Relaxed structures: amorphous SiO2/HfO2 with an oxide layer of 75% Ti and 25% Nd

Each slab has the added oxide between SiO2 below and HfO2 above. Learned potentials melted, quenched and relaxed it. DFT then relaxed only its middle, for up to 12 steps.

A slab (Hf24Nd2O111Si24Ti6), relaxed in r2SCAN:
167
Lattice="10.5 0 0 0 10.5 0 0 0 29" pbc="T T F"
O 3.967 4.629 5.152
O 3.258 1.998 5.388
O 1.226 3.705 5.444
O 4.621 7.228 5.485
Si 2.859 3.557 5.747
O 6.643 5.344 5.815
Si 5.016 5.669 5.899
O 6.356 9.007 6.15
O 9.648 1.973 6.216
O 9.304 4.615 6.196
O 3.869 9.921 6.204
O 8.404 7.239 6.253
Si 10.417 3.417 6.426
Si 4.815 8.59 6.419
O 8.76 9.915 6.377
Si 3.644 0.997 6.634
Si 8.084 5.656 6.58
Si 7.81 8.662 6.782
Si 8.967 0.831 7.165
O 5.014 1.647 7.223
O 2.965 3.715 7.359
O 4.716 5.544 7.477
O 7.546 1.38 7.723
O 2.458 1.23 7.777
O 0.539 3.223 7.945
O 4.599 8.04 7.949
O 2.336 6.853 8.133
O 8.011 5.58 8.209
Si 2.073 2.758 8.311
Si 6.07 1.26 8.37
Si 3.93 6.607 8.375
O 7.625 8.585 8.415
O 9.85 0.458 8.459
O 5.637 10.237 8.739
O 10.43 6.488 8.933
O 0.984 8.976 9.024
Si 1.229 7.384 9.19
Si 9.075 5.798 9.402
O 5.956 2.306 9.633
Si 6.567 9.095 9.57
Si 0.071 10.133 9.629
O 2.214 3.084 9.91
O 9.36 4.298 9.91
O 4.083 6.093 9.888
O 6.071 7.626 10.105
O 1.135 0.553 10.447
O 6.322 4.851 10.512
Si 5.477 6.25 10.665
O 8.656 6.651 10.726
O 1.665 7.031 10.711
O 9.687 9.482 10.777
Si 6.304 3.252 10.902
O 7.029 9.848 10.914
Si 1.606 2.893 11.405
Si 9.216 3.646 11.362
O 10.475 2.651 11.5
O 7.805 2.853 11.461
Si 1.615 0.267 11.973
O 2.392 1.675 12.196
O 5.275 3.061 12.161
O 5.19 6.459 12.243
O 2.35 9.376 12.204
Si 9.016 6.446 12.301
Ti 1.61 7.682 12.379
O 1.762 4.122 12.476
O 9.269 4.852 12.484
Nd 8.498 9.645 12.514
O 7.652 7.158 12.946
O 10.198 7.428 12.858
O 0.373 0.232 13.08
Si 6.253 6.423 13.441
O 2.642 6.815 13.412
O 6.574 4.808 13.714
Ti 5.17 3.364 13.969
Si 1.772 3.786 14.079
O 8.953 1.001 14.425
O 3.385 3.631 14.416
Si 0.106 1.017 14.516
O 0.85 2.482 14.481
O 5.703 1.793 14.655
O 5.697 6.965 14.814
O 1.307 5.018 15.039
O 8.834 5.988 14.973
O 3.198 10.347 15.351
Ti 7.429 4.915 15.548
Nd 3.56 6.377 15.462
O 0.597 0.144 15.78
O 5.959 10.01 15.822
Hf 7.554 0.985 15.922
O 8.125 3.287 15.857
O 5.464 4.341 15.923
Hf 0 6.417 15.884
O 1.506 7.787 15.87
Ti 4.688 0.647 16.003
O 8.356 9.682 16.439
Hf 2.018 9.563 16.697
O 5.808 1.778 17.195
O 7.697 5.427 17.264
O 3.7 7.778 17.435
O 0.068 5.136 17.453
O 3.168 5.087 17.468
O 9.824 7.581 17.504
O 8.34 1.496 17.649
O 3.221 2.511 17.67
O 0.056 2.598 17.734
Hf 4.969 3.716 17.757
O 3.991 10.327 17.803
Hf 8.759 3.631 17.885
O 6.721 7.629 17.864
Ti 8.383 8.815 17.984
Hf 1.627 3.815 18.098
Ti 5.288 8.748 18.154
O 1.514 0.068 18.497
O 6.83 3.576 18.623
O 6.556 10.026 18.702
Hf 10.297 1.091 19.137
Hf 6.855 1.474 19.144
O 5.098 5.365 19.086
Hf 3.277 6.499 19.114
O 9.246 9.973 19.091
Hf 3.192 1.131 19.178
Hf 7.091 5.991 19.188
Hf 10.372 6.469 19.218
O 8.888 5.009 19.459
O 1.62 5.154 19.526
O 1.586 7.658 19.601
O 4.95 2.194 19.657
O 1.619 2.385 19.704
O 8.538 7.509 19.702
O 4.833 7.939 19.708
O 8.699 2.343 19.769
O 3.338 1.214 21.334
O 6.835 1.216 21.332
O 10.333 1.213 21.329
O 3.337 6.464 21.332
O 6.831 6.464 21.334
O 10.336 6.463 21.33
O 3.339 3.741 21.525
O 6.832 3.742 21.526
O 10.337 3.739 21.525
O 3.338 8.99 21.526
O 6.834 8.992 21.524
O 10.335 8.991 21.525
Hf 1.588 2.625 21.812
Hf 5.085 2.623 21.817
Hf 8.584 2.625 21.814
Hf 1.586 7.876 21.811
Hf 5.086 7.874 21.815
Hf 8.585 7.876 21.814
Hf 3.337 5.21 22.916
Hf 6.835 5.21 22.918
Hf 10.337 5.21 22.913
Hf 3.338 10.46 22.917
Hf 6.836 10.461 22.916
Hf 10.337 10.463 22.914
O 1.582 1.256 23.286
O 5.09 1.254 23.292
O 8.588 1.255 23.289
O 1.589 4.062 23.34
O 5.084 4.06 23.347
O 8.585 4.061 23.34
O 1.583 6.504 23.283
O 5.086 6.503 23.29
O 8.587 6.502 23.284
O 1.588 9.315 23.338
O 5.087 9.312 23.343
O 8.585 9.313 23.34

A slab (Hf24Nd2O111Si24Ti6), relaxed in r2SCAN:
167
Lattice="10.5 0 0 0 10.5 0 0 0 29" pbc="T T F"
O 2.502 4.258 5.026
O 5.231 5.897 5.248
O 10.445 3.09 5.444
Si 3.899 4.96 5.675
O 7.493 2.953 5.87
O 7.966 6.501 5.904
Si 1.437 3.488 6.039
O 4.702 3.563 6.003
Si 9.06 3.06 6.385
Si 6.396 6.218 6.392
O 0.376 6.528 6.417
O 3.147 6.063 6.648
O 2.119 2.193 6.703
Si 6.14 3.351 6.752
Si 9.309 6.097 6.787
O 9.16 4.525 7.029
O 5.918 7.503 7.247
O 6.425 4.864 7.329
Si 1.668 5.991 7.338
O 9.197 1.808 7.418
O 1.319 4.409 7.399
O 5.834 2.175 7.822
O 5.696 10.062 7.986
O 3.481 0.656 8.068
O 9.209 6.753 8.236
Si 2.323 1.757 8.255
Si 6.169 8.598 8.407
Si 5.029 0.92 8.486
O 7.749 8.847 8.598
O 0.892 1.212 8.777
O 1.892 6.64 8.818
Si 9.854 1.72 8.9
Si 8.653 7.718 9.474
O 2.864 2.535 9.603
O 9.963 3.173 9.601
O 5.46 8.346 9.834
O 9.091 0.71 9.869
O 10.211 7.864 10.079
O 4.963 1.127 10.165
O 7.486 6.771 10.248
Si 0.997 6.868 10.162
O 0.383 5.441 10.585
Si 3.531 1.695 10.858
Si 10.291 4.01 10.939
Si 6.049 7.225 10.88
O 4.774 6.227 11.057
O 8.377 9.161 11.095
O 2.186 7.345 11.169
Si 9.489 10.309 11.182
O 0.546 10.021 11.326
O 2.913 0.349 11.551
O 8.875 4.172 11.69
Nd 6.675 0.074 11.917
O 0.87 3.275 11.941
Si 3.392 6.525 11.91
O 6.881 2.316 12.02
O 3.539 2.719 12.094
O 2.731 5.123 12.267
O 6.257 8.011 12.272
O 9.01 0.709 12.492
Si 1.649 10.308 12.474
Si 7.687 3.546 12.57
Si 2.316 3.643 12.684
O 6.707 4.771 13.039
O 3.838 7.323 13.246
O 1.954 9.041 13.384
O 1.022 0.933 13.485
Ti 9.894 1.529 14
O 8.532 3.155 14.005
O 6.572 9.86 14.085
Hf 5.584 7.96 14.152
O 2.142 3.522 14.265
Si 6.128 4.705 14.547
O 5.258 3.375 14.775
Ti 2.427 7.943 14.806
O 5.404 6.051 15.034
O 2.095 6.152 15.067
O 9.28 8.609 15.075
O 8.948 0.746 15.323
O 10.362 2.744 15.439
O 4.191 8.888 15.375
Ti 7.842 9.597 15.498
Si 8.89 3.825 15.554
O 7.443 4.803 15.557
O 6.945 7.872 15.64
Hf 1.484 4.494 15.878
O 9.947 5.036 15.901
O 1.263 8.4 15.99
O 4.148 0.938 16.224
Ti 4.489 2.741 16.315
Si 4.663 9.948 16.597
O 1.109 0.45 16.841
Ti 10.015 8.242 16.755
O 6.275 10.058 16.848
O 3.1 3.782 16.918
O 8.492 3.173 17.043
Hf 6.656 6.407 16.986
Hf 9.973 1.436 17.203
O 8.894 6.891 17.312
O 8.835 9.679 17.263
O 5.67 3.283 17.527
O 4.827 6.45 17.771
O 0.418 3.274 17.93
O 3.86 9.334 17.886
O 0.952 5.921 17.98
Hf 9.671 5.067 18.167
O 6.761 7.975 18.421
O 0.548 8.677 18.39
Hf 1.968 10.254 18.481
O 7.497 5.194 18.565
O 8.554 1.282 18.686
Hf 7.43 9.99 18.798
Hf 7.304 2.938 18.904
O 6.238 1.179 19.037
Nd 3.987 4.602 19.02
O 3.292 1.251 19.121
O 0.588 1.04 19.301
Hf 4.494 7.78 19.45
Hf 1.031 7.234 19.646
O 2.908 6.542 19.668
Ti 0.564 2.765 19.777
O 9.302 3.638 19.933
O 9.664 6.296 19.858
Hf 7.711 6.983 19.914
O 8.62 8.941 20.053
O 5.643 3.336 20.18
O 2.078 3.725 20.175
O 2.33 9.006 20.163
O 5.558 9.559 20.186
Hf 4.738 1.164 20.274
O 5.743 6.491 20.281
O 0.489 2.496 21.804
O 3.987 2.496 21.804
O 7.489 2.499 21.803
O 0.49 7.747 21.806
O 3.988 7.747 21.807
O 7.492 7.748 21.806
O 0.495 5.024 22.001
O 3.994 5.023 22
O 7.494 5.025 21.998
O 0.493 10.273 22
O 3.993 10.272 22
O 7.493 10.274 21.997
Hf 2.243 3.908 22.29
Hf 5.744 3.91 22.288
Hf 9.244 3.91 22.288
Hf 2.242 9.159 22.292
Hf 5.743 9.16 22.289
Hf 9.243 9.16 22.29
Hf 0.493 1.245 23.388
Hf 3.994 1.246 23.388
Hf 7.494 1.246 23.387
Hf 0.495 6.495 23.39
Hf 3.995 6.493 23.39
Hf 7.495 6.495 23.39
O 2.244 0.097 23.814
O 5.745 0.098 23.813
O 9.243 0.098 23.814
O 2.24 2.538 23.763
O 5.741 2.54 23.759
O 9.241 2.54 23.759
O 2.246 5.347 23.815
O 5.746 5.348 23.814
O 9.245 5.348 23.814
O 2.24 7.788 23.765
O 5.741 7.789 23.762
O 9.243 7.789 23.763

A slab (Hf24Nd2O111Si24Ti6), relaxed in r2SCAN:
167
Lattice="10.5 0 0 0 10.5 0 0 0 29" pbc="T T F"
O 4.016 4.548 5.272
O 9.2 5.596 5.344
O 1.372 5.433 5.391
O 5.059 8.904 5.353
O 6.581 5.103 5.478
O 3.246 7.139 5.451
O 7.426 7.683 5.517
O 5.934 2.507 5.636
O 7.062 10.428 5.59
O 8.515 2.015 5.739
O 2.529 9.743 5.73
O 0.161 3.307 5.912
Si 5.436 4.038 5.943
Si 2.9 5.617 5.859
Si 7.759 6.128 5.926
O 0.315 0.647 6.042
Si 3.629 8.592 6.023
Si 6.535 8.962 6.019
Si 0.003 4.905 6.065
Si 7.073 1.446 6.169
Si 9.963 1.967 6.442
Si 1.467 10.311 6.815
O 2.956 5.472 7.485
O 7.894 6.068 7.537
O 0.84 8.974 7.533
O 5.168 4.098 7.559
O 10.377 5.223 7.664
O 3.792 8.636 7.659
O 6.391 8.9 7.658
O 7.075 1.338 7.788
O 2.117 0.875 7.888
O 5.305 6.587 8.018
O 9.82 1.981 8.062
Si 4.356 5.309 8.283
O 4.625 1.343 8.367
Si 5.158 8.145 8.4
Si 9.157 5.873 8.517
O 9.581 7.435 8.815
Si 10.432 8.774 8.874
Si 3.202 1.018 9.049
Si 6.078 1.373 9.053
O 9.516 10.108 9.069
Si 9.758 1.162 9.461
O 3.919 5.149 9.823
O 3.034 2.309 10.034
O 8.936 5.215 9.964
O 5.21 8.145 9.99
O 3.153 10.182 9.951
O 6.063 0.108 10.099
O 6.269 2.588 10.134
O 0.9 8.727 10.148
O 8.574 1.718 10.36
O 0.517 1.31 10.511
O 6.339 5.054 10.676
Si 2.206 9.256 10.905
Si 4.834 5.056 11.144
Si 7.458 2.382 11.294
O 3.002 7.986 11.406
Ti 7.944 5.485 11.46
O 7.218 7.273 11.51
Si 5.71 7.802 11.482
Si 3.469 2.413 11.569
Si 5.733 0.259 11.688
O 4.218 3.795 11.97
Si 0.907 1.099 12.087
O 4.38 1.143 12.086
O 7.921 3.689 12.087
O 4.754 6.458 12.058
O 1.745 10.2 12.155
O 6.919 1.189 12.308
O 5.581 9.252 12.294
O 2.107 2.24 12.477
O 0.999 6.461 12.464
Ti 2.779 6.8 12.848
O 8.83 6.163 13.141
O 10.337 1.08 13.252
Si 10.376 6.502 13.605
O 2.695 8.12 13.988
O 2.968 5.341 14.074
O 6.426 7.46 14.232
O 10.077 7.995 14.245
Ti 8.149 7.495 14.586
Nd 3.159 1.49 14.749
O 0.142 5.429 14.782
O 7.924 9.362 14.959
O 4.354 10.074 15.118
Nd 10.046 10.308 15.094
Hf 5.954 9.024 15.438
Hf 1.831 4.975 15.581
O 1.768 10.195 15.612
O 1.5 2.806 15.694
Ti 2.883 8.715 15.68
O 4.744 2.529 15.893
O 4.562 7.702 16.079
O 1.968 7.054 16.307
O 8.098 7.066 16.38
O 9.875 0.985 17.389
O 2.227 4.297 17.512
O 6.326 9.084 17.471
O 6.907 1.082 17.602
Hf 1.214 2.349 17.683
Hf 5.205 2.279 17.717
O 6.953 3.498 17.743
O 10.173 8.719 17.698
O 3.149 1.557 17.832
O 9.916 3.439 17.777
O 10.272 6.258 17.764
O 3.019 9.054 17.771
Ti 8.777 7.363 18.015
Hf 4.834 7.71 18.058
Ti 8.427 2.182 18.185
Hf 1.435 7.431 18.25
O 6.099 6.293 18.325
O 3.342 6.552 18.645
O 1.231 0.811 19.201
Hf 10.102 10.128 19.171
Hf 6.662 10.176 19.182
Hf 3.096 10.446 19.221
O 4.988 0.841 19.321
Hf 2.918 4.758 19.303
Hf 6.766 4.763 19.253
Hf 10.126 4.819 19.252
O 8.434 5.997 19.345
O 4.815 3.763 19.424
O 8.432 0.847 19.536
O 8.326 8.733 19.526
O 1.329 3.41 19.687
O 1.259 5.985 19.71
O 4.929 8.839 19.746
O 8.416 3.44 19.761
O 1.314 8.838 19.756
O 3.103 4.667 21.363
O 6.605 4.668 21.362
O 10.103 4.667 21.361
O 3.102 9.919 21.374
O 6.605 9.918 21.372
O 10.101 9.918 21.377
O 3.103 2.138 21.561
O 6.601 2.139 21.562
O 10.102 2.139 21.563
O 3.103 7.393 21.567
O 6.602 7.391 21.566
O 10.103 7.392 21.567
Hf 1.353 3.253 21.844
Hf 4.852 3.252 21.846
Hf 8.351 3.254 21.844
Hf 1.353 8.506 21.859
Hf 4.853 8.505 21.857
Hf 8.353 8.506 21.858
Hf 3.102 5.914 22.949
Hf 6.602 5.915 22.949
Hf 10.102 5.913 22.949
Hf 3.102 0.669 22.956
Hf 6.602 0.667 22.956
Hf 10.101 0.671 22.958
O 1.352 4.618 23.319
O 4.854 4.618 23.319
O 8.355 4.619 23.319
O 1.353 9.873 23.334
O 4.857 9.871 23.331
O 8.351 9.872 23.333
O 1.353 1.815 23.373
O 4.851 1.813 23.377
O 8.35 1.815 23.375
O 1.353 7.059 23.378
O 4.851 7.059 23.379
O 8.35 7.059 23.377

A slab (Hf24Nd2O111Si24Ti6), relaxed in r2SCAN:
167
Lattice="10.5 0 0 0 10.5 0 0 0 29" pbc="T T F"
O 6.726 3.791 5.227
O 4.233 2.712 5.297
O 1.91 1.123 5.686
O 9.252 4.657 5.723
Si 5.255 3.833 5.912
O 4.84 5.424 5.891
O 0.233 6.815 6.04
O 0.331 9.541 6.062
Si 3.357 1.663 6.213
Si 7.985 3.82 6.255
O 4.16 0.255 6.441
O 8.543 8.26 6.515
O 8.288 2.269 6.573
Si 10.364 5.351 6.678
Si 10.164 8.204 6.675
Si 1.011 0.326 6.788
O 1.026 4.237 6.821
O 6.202 9.382 6.914
O 4.175 7.852 7.047
Si 4.406 6.244 7.256
Si 4.647 9.438 7.294
O 10.489 1.35 7.493
O 2.946 2.609 7.494
O 5.408 3.419 7.508
O 7.623 4.59 7.645
O 3.037 5.492 7.647
Si 7.622 9.087 7.568
Si 8.918 1.454 7.811
Si 2.288 4.052 7.822
O 8.337 10.475 7.905
O 1.908 10.267 8.012
O 9.9 5.67 8.21
O 10.433 8.205 8.289
Si 6.268 4.406 8.498
O 5.475 5.844 8.465
O 4.267 9.809 8.835
O 7.386 8.302 8.953
O 8.599 2.178 9.209
Si 10.288 6.881 9.216
O 1.796 4.032 9.375
Si 2.795 10.264 9.381
O 6.439 3.575 9.829
O 1.249 6.597 9.828
O 2.76 1.265 10.029
Si 7.619 2.616 10.386
O 9.225 7.166 10.401
Si 1.868 5.242 10.478
Si 7.947 8.176 10.475
O 2.429 9.271 10.632
O 3.498 5.424 10.724
O 8.294 9.647 11.055
O 7.013 1.359 11.202
O 4.369 2.932 11.334
O 8.342 3.612 11.441
Si 3.286 1.739 11.486
O 7.028 7.541 11.668
Si 4.343 4.518 11.754
O 1.042 4.986 11.819
Si 7.625 0.164 12.132
O 5.868 4.923 12.092
O 3.77 0.361 12.206
Si 2.665 9.639 12.225
O 2.216 2.394 12.536
Ti 7.358 4.191 12.827
O 1.29 10.064 12.921
O 8.832 0.749 13.084
O 3.537 4.655 13.156
Si 7.582 7.358 13.194
O 3.311 8.456 13.175
O 6.568 10.038 13.196
O 8.064 5.796 13.385
Nd 10.442 5.607 13.617
O 8.96 8.092 13.558
Si 2.724 3.385 13.712
O 6.659 2.699 13.769
O 9.104 3.493 13.898
O 1.128 7.42 14.334
O 6.442 7.587 14.35
Ti 8.406 2.018 14.428
Nd 10.323 9.659 14.45
O 1.42 3.902 14.522
Si 2.656 7.865 14.548
O 3.718 2.711 14.781
O 3.715 6.729 15.122
Ti 6.287 9.763 15.055
Hf 5.533 2.804 15.501
O 5.907 4.851 15.541
O 5.449 0.725 15.584
O 9.899 1.445 15.563
O 7.962 10.254 15.583
Ti 5.454 6.595 15.652
O 2.545 8.874 15.847
Hf 0.59 2.991 16.075
O 9.951 4.718 16.084
O 7.527 2.425 16.191
O 1.977 1.284 16.413
O 5.378 8.473 16.427
Hf 8.478 1.053 17.341
Hf 3.545 8.215 17.444
O 4.621 2.919 17.54
O 7.5 6.672 17.462
Ti 3.195 1.415 17.621
O 1.984 3.517 17.611
O 4.726 6.3 17.59
O 9.908 9.947 17.648
Hf 8.902 5.042 17.72
O 2.301 6.395 17.708
O 9.817 2.857 17.794
O 9.982 6.783 17.812
O 4.025 10.243 17.896
O 7.285 9.952 17.971
Hf 8.538 8.327 18.201
Ti 3.199 4.894 18.267
O 7.296 1.745 18.845
O 7.147 4.635 18.913
O 1.915 8.556 18.893
O 1.964 1.291 19.079
Hf 6.091 6.447 19.108
Hf 5.905 3.003 19.211
Hf 0.906 6.72 19.199
Hf 5.699 10.003 19.186
Hf 0.675 10.141 19.223
Hf 0.698 3.032 19.273
O 9.975 4.838 19.528
O 4.663 8.238 19.503
O 4.631 4.809 19.648
O 7.199 8.098 19.618
O 4.778 1.303 19.743
O 2.024 4.883 19.66
O 9.963 8.373 19.739
O 10.011 1.301 19.751
O 0.59 3.061 21.328
O 5.84 3.063 21.327
O 0.588 6.551 21.329
O 5.839 6.553 21.329
O 0.586 10.052 21.325
O 5.836 10.057 21.324
O 3.313 3.053 21.528
O 8.561 3.055 21.522
O 3.31 6.551 21.529
O 8.56 6.554 21.525
O 3.308 10.049 21.522
O 8.559 10.055 21.516
Hf 4.422 1.301 21.809
Hf 9.674 1.305 21.808
Hf 4.427 4.803 21.816
Hf 9.677 4.804 21.812
Hf 4.422 8.301 21.811
Hf 9.673 8.304 21.808
Hf 1.838 3.051 22.915
Hf 7.088 3.053 22.912
Hf 1.837 6.548 22.917
Hf 7.088 6.554 22.914
Hf 1.835 10.047 22.912
Hf 7.087 10.053 22.908
O 0.54 1.305 23.282
O 2.98 1.296 23.335
O 5.791 1.307 23.281
O 8.232 1.301 23.333
O 0.543 4.803 23.29
O 2.986 4.799 23.341
O 5.794 4.806 23.291
O 8.236 4.802 23.335
O 0.54 8.3 23.284
O 2.981 8.301 23.339
O 5.792 8.308 23.282
O 8.233 8.307 23.334

A slab (Hf24Nd2O111Si24Ti6), relaxed in r2SCAN:
167
Lattice="10.5 0 0 0 10.5 0 0 0 30" pbc="T T F"
O 2.177 1.953 5.389
O 4.917 3.121 5.651
O 10.025 1.533 5.807
O 7.594 2.522 5.903
O 1.139 9.95 5.909
O 7.888 10.375 6.036
Si 1.027 1.058 6.167
Si 3.613 2.255 6.162
O 4.228 0.771 6.336
O 7.317 7.693 6.433
Si 8.544 1.323 6.452
Si 6.32 3.353 6.488
O 6.665 4.953 6.496
O 0.892 7.412 6.648
O 9.104 5.886 6.769
O 3.289 8.769 6.787
O 0.946 4.78 6.99
Si 1.653 8.799 6.956
Si 7.343 9.203 7.036
Si 7.544 6.204 7.076
Si 0.102 6.146 7.298
Si 4.272 9.977 7.306
O 5.803 9.532 7.428
O 3.107 3.1 7.462
O 1.308 1.248 7.773
O 6.145 2.661 7.967
Si 2.081 4.221 7.997
O 8.712 1.345 8.096
O 8.376 9.32 8.316
O 3.034 5.487 8.353
O 1.35 9.315 8.498
O 3.615 0.023 8.691
O 7.179 6.339 8.655
Si 2.012 0.276 8.884
O 10.498 6.438 8.877
Si 8.544 0.18 9.22
O 1.274 3.773 9.33
Si 6.228 2.068 9.515
O 7.111 0.71 9.822
Si 3.579 5.787 9.877
O 9.89 0.027 10.087
O 4.884 4.879 10.129
O 3.797 7.368 10.141
O 4.773 1.78 10.234
Si 7.211 6.866 10.194
O 2.174 0.805 10.4
O 6.906 3.254 10.377
Si 10.201 6.83 10.417
O 8.691 7.33 10.51
O 6.207 8.091 10.508
Si 1.227 4.341 10.848
Si 3.712 0.8 11.015
O 2.527 5.312 11.021
Si 6.066 4.4 11.146
O 0.36 8.176 11.083
Si 4.723 8.267 11.142
O 0.026 5.422 11.2
O 4.285 9.803 11.168
O 6.973 5.711 11.299
Si 10.081 9.595 11.435
O 1.321 3.07 11.794
O 8.552 9.676 12.003
O 3.51 1.408 12.538
O 5.59 3.87 12.585
O 0.468 10.349 12.551
O 4.611 7.742 12.691
O 8.849 2.286 13.099
Ti 8.162 0.551 13.203
O 6.366 0.874 13.22
Ti 1.86 2.384 13.435
Hf 5.066 2.312 13.629
O 8.562 4.807 14.035
O 0.447 3.668 14.057
O 3.123 3.388 14.165
Si 9.344 3.373 14.184
O 6.547 6.552 14.425
Ti 5.014 7.469 14.445
O 1.65 8.684 14.447
Ti 0.479 10.072 14.397
O 9.072 10.379 14.58
O 1.47 1.067 14.71
Nd 1.706 5.474 14.755
O 9.114 7.306 14.804
Si 8.036 6.077 14.88
O 3.686 6.643 15.365
O 5.644 2.28 15.491
O 9.149 2.852 15.69
O 5.187 8.903 15.687
O 0.716 6.745 16.439
O 7.943 5.773 16.465
Ti 9.472 7.973 16.511
Nd 2.461 8.597 16.51
O 0.13 9.322 16.456
O 1.688 4.307 16.715
O 7.631 8.528 16.924
Si 6.049 8.789 17.1
Hf 5.901 2.118 17.395
O 7.796 1.074 17.533
Hf 9.297 2.447 17.574
O 4.485 3.738 17.562
O 3.964 1.23 17.683
O 0.756 1.664 17.77
Hf 2.569 2.789 17.848
O 7.38 3.455 17.939
O 5.254 7.576 17.904
O 5.844 10.061 18.138
Hf 0.856 5.608 18.18
Hf 4.151 5.545 18.323
O 2.55 7.013 18.296
O 9.54 7.006 18.276
O 9.793 4.307 18.387
Hf 7.955 5.279 18.353
O 2.479 9.788 18.803
O 2.485 4.458 19.048
O 6.023 5.543 19.013
O 9.499 9.761 19.054
Hf 7.691 0.232 19.372
Hf 0.7 0.34 19.424
Ti 4.136 0.342 19.409
O 5.86 1.579 19.583
O 9.37 1.717 19.622
O 2.543 1.738 19.672
Hf 5.962 7.484 19.97
Hf 9.502 7.909 20.091
Hf 2.568 7.979 20.114
O 7.485 8.802 20.114
O 0.681 6.282 20.198
O 7.94 6.289 20.241
O 4.41 8.973 20.189
O 4.091 6.347 20.267
O 0.8 8.891 20.456
O 7.711 3.564 21.104
O 0.706 3.54 21.187
O 4.253 3.554 21.159
O 4.183 0.944 21.329
O 0.696 1.007 21.358
O 7.679 0.968 21.355
Hf 5.975 2.534 21.526
Hf 2.483 2.61 21.584
Hf 9.46 2.571 21.56
O 2.456 7.009 21.975
O 5.958 7.008 21.97
O 9.471 7.005 21.974
Hf 0.728 5.471 22.174
Hf 4.228 5.474 22.172
Hf 7.733 5.472 22.172
O 5.967 9.581 22.64
O 2.477 4.486 22.671
O 5.978 4.488 22.669
O 9.477 4.481 22.679
O 2.461 9.579 22.652
O 9.461 9.575 22.655
Hf 0.707 0.177 23.199
Hf 4.208 0.18 23.189
Hf 7.71 0.179 23.201
O 2.467 1.516 23.354
O 5.965 1.515 23.356
O 9.468 1.511 23.372
Hf 2.464 7.911 23.781
Hf 5.965 7.916 23.776
Hf 9.467 7.908 23.782
O 0.718 6.657 23.919
O 4.218 6.661 23.913
O 7.718 6.663 23.91
O 0.713 9.098 24.501
O 4.22 9.102 24.492
O 7.707 9.101 24.501
